Relaxed surfaces of Mg2Ni3O8 (R-3m)

Miller indices refer to the conventional cell with roughly a = 5.7 Å, c = 14.7 Å. A slab's termination, or an adsorbate's site, needn't be the most stable one. Unless it was free, the lattice is the bulk crystal's, which may come from another functional.

A (0001) slab (12 Mg, 18 Ni and 48 O atoms), relaxed in r2SCAN+U with the first 34 atoms held:
78
Lattice="5.6519 0 0 0 9.7894 0 0 0 28.9157" pbc="T T F"
O 0 1.755 12.025
O 1.306 4.017 12.025
O 4.346 4.017 12.025
O 2.826 6.65 12.025
O 1.52 8.912 12.025
O 4.132 8.912 12.025
O 2.826 1.632 12.09
O 0 6.526 12.09
Mg 0 0 13.033
Ni 2.826 0 13.033
Ni 1.413 2.447 13.033
Ni 4.239 2.447 13.033
Ni 0 4.895 13.033
Mg 2.826 4.895 13.033
Ni 1.413 7.342 13.033
Ni 4.239 7.342 13.033
O 1.52 0.878 14.04
O 4.132 0.878 14.04
O 2.826 3.14 14.04
O 0 3.263 13.976
O 1.306 5.772 14.04
O 4.346 5.772 14.04
O 0 8.034 14.04
O 2.826 8.158 13.976
Mg 2.826 1.632 15.465
Mg 0 6.526 15.465
O 2.826 0.123 16.89
O 1.52 2.386 16.89
O 4.132 2.386 16.89
O 0 5.018 16.89
O 1.306 7.28 16.89
O 4.346 7.28 16.89
O 0 0 16.955
O 2.826 4.895 16.955
O 2.826 7.544 6.953
O 5.651 7.534 7.126
O 0.001 3.495 7.3
O 2.827 3.526 7.31
Ni 1.411 8.622 7.565
Ni 4.239 8.622 7.566
O 5.651 0.052 7.789
O 2.825 9.767 7.795
Ni 0.001 1.844 7.983
Mg 2.828 1.79 8.299
Ni 1.458 4.194 8.327
Ni 4.196 4.195 8.326
Ni 2.826 6.361 8.363
Mg 0 6.651 8.977
O 1.276 2.392 9.227
O 4.38 2.388 9.228
O 1.575 7.661 9.186
O 4.078 7.664 9.187
O 2.827 4.889 9.349
O 0.001 4.814 9.362
Mg 0 3.215 10.599
Mg 2.826 8.178 10.629
Ni 1.416 0.819 17.899
Ni 4.236 0.819 17.899
Mg 0 3.265 17.885
Ni 2.826 3.259 17.898
Ni 1.41 5.713 17.899
Ni 4.242 5.713 17.899
Ni 0 8.154 17.898
Mg 2.826 8.16 17.885
O 0 1.523 18.917
O 2.826 1.635 18.855
O 1.514 4.134 18.92
O 4.138 4.134 18.92
O 2.826 6.418 18.916
O 0 6.53 18.856
O 1.312 9.029 18.92
O 4.339 9.029 18.92
Mg 5.651 0.014 20.237
Mg 2.825 4.908 20.237
O 0.648 0.226 22.117
O 4.984 0.255 22.108
O 2.162 5.139 22.11
O 3.479 5.133 22.114

A (0001) slab (12 Mg, 18 Ni and 48 O atoms), relaxed in r2SCAN+U:
78
Lattice="5.6519 0 0 0 9.7894 0 0 0 28.9157" pbc="T T F"
Mg 0 0.005 7.442
O 1.347 0.772 8.541
O 4.305 0.772 8.541
O 0 3.258 8.628
O 2.826 3.37 8.608
O 1.501 5.669 8.627
O 4.151 5.669 8.627
O 0 8.245 8.565
O 2.826 8.168 8.631
Ni 0 1.661 9.586
Mg 2.826 1.658 9.619
Ni 1.426 4.093 9.562
Ni 4.226 4.093 9.562
Ni 2.826 6.505 9.569
Ni 1.428 8.966 9.593
Ni 4.224 8.966 9.593
Mg 0 6.506 9.675
O 0 -0.001 10.519
O 2.826 4.9 10.509
O 1.289 2.49 10.595
O 4.363 2.49 10.595
O 0 4.762 10.611
O 1.516 7.437 10.607
O 4.136 7.437 10.607
O 2.826 9.662 10.589
Mg 0 3.279 12.013
Mg 2.826 8.146 12.035
O 0 1.758 13.448
O 1.307 4.017 13.45
O 4.345 4.017 13.45
O 2.826 1.631 13.512
O 0 6.527 13.517
O 2.826 6.648 13.452
O 1.52 8.912 13.451
O 4.132 8.912 13.451
Mg 0 0 14.458
Ni 2.826 0 14.458
Ni 1.412 2.448 14.455
Ni 4.24 2.448 14.455
Ni 0 4.895 14.458
Mg 2.826 4.895 14.458
Ni 1.412 7.341 14.461
Ni 4.24 7.341 14.461
O 0 3.263 15.399
O 2.826 8.158 15.403
O 1.52 0.877 15.464
O 4.132 0.877 15.464
O 2.826 3.142 15.463
O 1.307 5.772 15.466
O 4.345 5.772 15.466
O 0 8.032 15.468
Mg 2.826 1.643 16.88
Mg 0 6.51 16.903
O 2.826 0.127 18.326
O 1.516 2.352 18.309
O 4.136 2.352 18.309
O 0 5.027 18.305
O 1.289 7.299 18.321
O 4.363 7.299 18.321
O 0 0.001 18.396
O 2.826 4.889 18.407
Mg 0 3.284 19.24
Ni 1.428 0.823 19.322
Ni 4.224 0.823 19.322
Ni 2.826 3.285 19.347
Ni 0 8.128 19.329
Mg 2.826 8.131 19.296
Ni 1.426 5.697 19.354
Ni 4.226 5.697 19.354
O 2.826 1.621 20.285
O 1.501 4.12 20.288
O 4.151 4.12 20.288
O 2.826 6.419 20.308
O 0 6.531 20.288
O 0 1.545 20.35
O 1.347 9.017 20.374
O 4.305 9.017 20.374
Mg 0 9.784 21.474

A (0001) slab (6 Mg, 9 Ni and 24 O atoms), relaxed in r2SCAN+U with the first 13 atoms held:
39
Lattice="5.6519 0 0 -2.826 4.8947 0 0 0 27.4907" pbc="T T F"
Mg 0 3.263 12.025
O 2.826 1.632 13.515
O 0 1.755 13.45
O -1.306 4.017 13.45
O 1.306 4.017 13.45
Mg 0 0 14.458
Ni 2.826 0 14.458
Ni -1.413 2.447 14.458
Ni 1.413 2.447 14.458
O 0 3.263 15.401
O 1.52 0.878 15.465
O 4.132 0.878 15.465
O 2.826 3.14 15.465
Mg 0 0 7.454
O 1.359 0.784 8.496
O 4.293 0.784 8.496
O 0 3.263 8.493
O 2.826 3.326 8.496
Ni 0 1.667 9.533
Ni -1.382 4.061 9.533
Ni 1.382 4.061 9.533
Mg 2.826 1.632 9.618
O 0 0 10.454
O -1.29 2.518 10.55
O 1.29 2.518 10.55
O 0 4.753 10.55
Mg 2.826 1.632 16.931
O 2.826 0.129 18.308
O 1.525 2.383 18.308
O 4.127 2.383 18.308
O 0 0 18.384
Mg 0 3.263 19.232
Ni 1.404 0.81 19.342
Ni 4.248 0.81 19.342
Ni 2.826 3.274 19.342
O 0 1.526 20.275
O 2.826 1.632 20.278
O -1.505 4.132 20.275
O 1.505 4.132 20.275

A (01-15) slab (10 Mg, 15 Ni and 40 O atoms), relaxed in r2SCAN+U with the first 24 atoms held:
65
Lattice="5.6519 0 0 2.826 9.4985 0 0 0 26.8556" pbc="T T F"
O 4.346 8.854 11.342
O 6.958 8.854 11.342
Ni 2.826 0.625 11.758
Mg 5.652 0.625 11.758
O 1.52 1.895 12.174
O 4.132 1.895 12.174
O 5.652 6.911 12.501
O 2.826 6.838 12.62
Mg 2.826 3.272 13.012
Ni 4.239 8.021 13.012
Ni 7.065 8.021 13.012
O 5.652 9.205 13.404
O 2.826 9.132 13.523
O 1.52 4.65 13.85
O 4.132 4.65 13.85
Ni 2.826 5.919 14.265
Mg 5.652 5.919 14.265
O 4.132 7.189 14.681
O 7.172 7.189 14.681
O 2.826 2.707 15.008
O 5.652 2.634 15.127
Ni 1.413 3.818 15.519
Ni 4.239 3.818 15.519
Mg 2.826 8.567 15.519
O 2.826 6.04 7.46
O 5.652 5.809 7.562
O 2.826 9.322 7.552
Ni 4.244 7.036 8.041
Ni 7.06 7.036 8.041
Mg 5.652 1.866 8.18
O 5.652 8.089 8.517
O 2.826 8.301 8.493
O 1.295 3.449 8.731
O 4.357 3.449 8.731
Mg 2.826 4.787 9.071
Ni 5.652 4.792 9.159
O 4.353 6.043 9.644
O 6.951 6.043 9.645
O 2.826 1.515 10.101
O 5.652 1.567 10.055
Ni 1.42 2.71 10.481
Ni 4.232 2.71 10.481
Mg 5.652 7.466 10.499
O 5.652 3.905 10.823
O 2.826 3.835 10.932
O 5.653 4.917 16.03
O 2.831 5.037 15.962
O 4.351 0.434 16.324
O 1.297 0.46 16.272
Mg 2.838 1.679 16.761
Ni 5.649 1.679 16.762
O 1.318 2.955 17.179
O 4.343 2.963 17.191
O 2.854 7.951 17.445
O 5.64 7.895 17.609
Mg 2.969 6.055 17.885
Mg 5.669 4.272 18.041
Ni 4.258 9.083 17.956
Ni 7.061 9.055 18.019
O 5.652 0.765 18.389
O 2.804 0.633 18.486
O 7.026 5.473 18.758
O 4.566 5.665 18.807
Ni 5.934 6.824 19.03
O 6.955 8.127 19.585

A (01-12) slab (6 Mg, 9 Ni and 24 O atoms), relaxed in r2SCAN+U with the first 13 atoms held:
39
Lattice="5.6519 0 0 0 5.8582 0 0 0 24.8025" pbc="T T F"
O 1.306 4.66 11.225
O 4.346 4.66 11.225
Mg 0 0.405 11.393
Ni 0 3.334 11.393
Mg 2.826 3.334 11.393
O 1.306 2.009 11.56
O 4.346 2.009 11.56
O 0 3.209 13.273
O 0 0.749 13.439
Ni 1.413 1.971 13.425
Ni 4.239 1.971 13.425
O 2.826 3.194 13.411
O 2.826 0.734 13.577
O 1.589 1.522 7.099
O 4.063 1.522 7.099
Ni 2.826 0.283 7.439
Mg 0 0.422 7.376
Mg 2.826 3.068 7.4
O 1.506 4.777 7.482
O 4.146 4.777 7.482
O 2.826 0.073 9.235
O 0 0.073 9.358
O 2.826 3.482 9.378
Ni 1.403 4.701 9.353
Ni 4.249 4.701 9.353
O 0 3.466 9.507
O 1.524 1.93 15.287
O 4.128 1.93 15.287
Ni 2.826 0.608 15.456
Mg 0 0.658 15.493
Mg 2.826 3.491 15.496
O 1.522 5.138 15.608
O 4.13 5.138 15.608
O 2.826 0.47 17.323
Ni 1.396 5.065 17.404
Ni 4.256 5.065 17.404
O 0 0.391 17.477
O 0 3.935 17.548
O 2.826 3.901 17.497

A (10-14) slab (8 Mg, 12 Ni and 32 O atoms), relaxed in r2SCAN+U:
52
Lattice="5.6519 0 0 0 8.1402 0 0 0 26.0219" pbc="T T F"
O 1.616 4.171 7.214
O 4.189 4.271 7.307
Ni 3.881 2.534 7.375
O 2.143 2.929 7.61
O 5.419 2.012 8.007
Ni 2.857 4.517 8.538
Mg 0.048 4.019 8.611
Mg 0.046 0.329 8.802
O 0.059 6.406 8.838
O 2.898 6.374 8.86
O 1.546 4.492 9.886
O 4.177 4.458 9.902
Ni 1.459 6.334 10.077
Ni 4.302 6.316 10.084
O 4.386 0.035 10.28
O 1.373 0.056 10.269
O 2.879 6.24 11.305
O 0.061 6.383 11.336
Mg 2.868 4.186 11.472
Ni 0.053 0.122 11.602
Mg 2.878 0.086 11.63
O 0.052 1.997 11.775
O 2.875 2.121 11.785
O 1.352 0.243 12.935
O 4.403 0.242 12.933
Ni 1.463 2.107 13.012
Ni 4.289 2.109 13.01
O 1.577 3.974 13.089
O 4.178 3.973 13.087
O 0.049 2.095 14.237
O 2.878 2.219 14.247
Mg 0.052 4.13 14.392
Ni 2.879 4.094 14.42
Mg 0.042 0.03 14.55
O 2.886 5.973 14.686
O 0.053 6.117 14.716
O 1.56 4.181 15.741
O 4.199 4.16 15.753
Ni 1.476 6.04 15.937
Ni 4.285 6.022 15.945
O 1.351 7.898 16.12
O 4.372 7.864 16.136
Mg 2.872 3.887 17.22
O 2.885 5.95 17.184
O 0.072 5.983 17.162
Mg 2.874 0.197 17.411
Ni 0.031 7.839 17.484
O 2.593 2.204 18.015
O 4.969 1.287 18.412
Ni 1.055 1.682 18.647
O 1.363 8.086 18.715
O 4.442 0.045 18.808
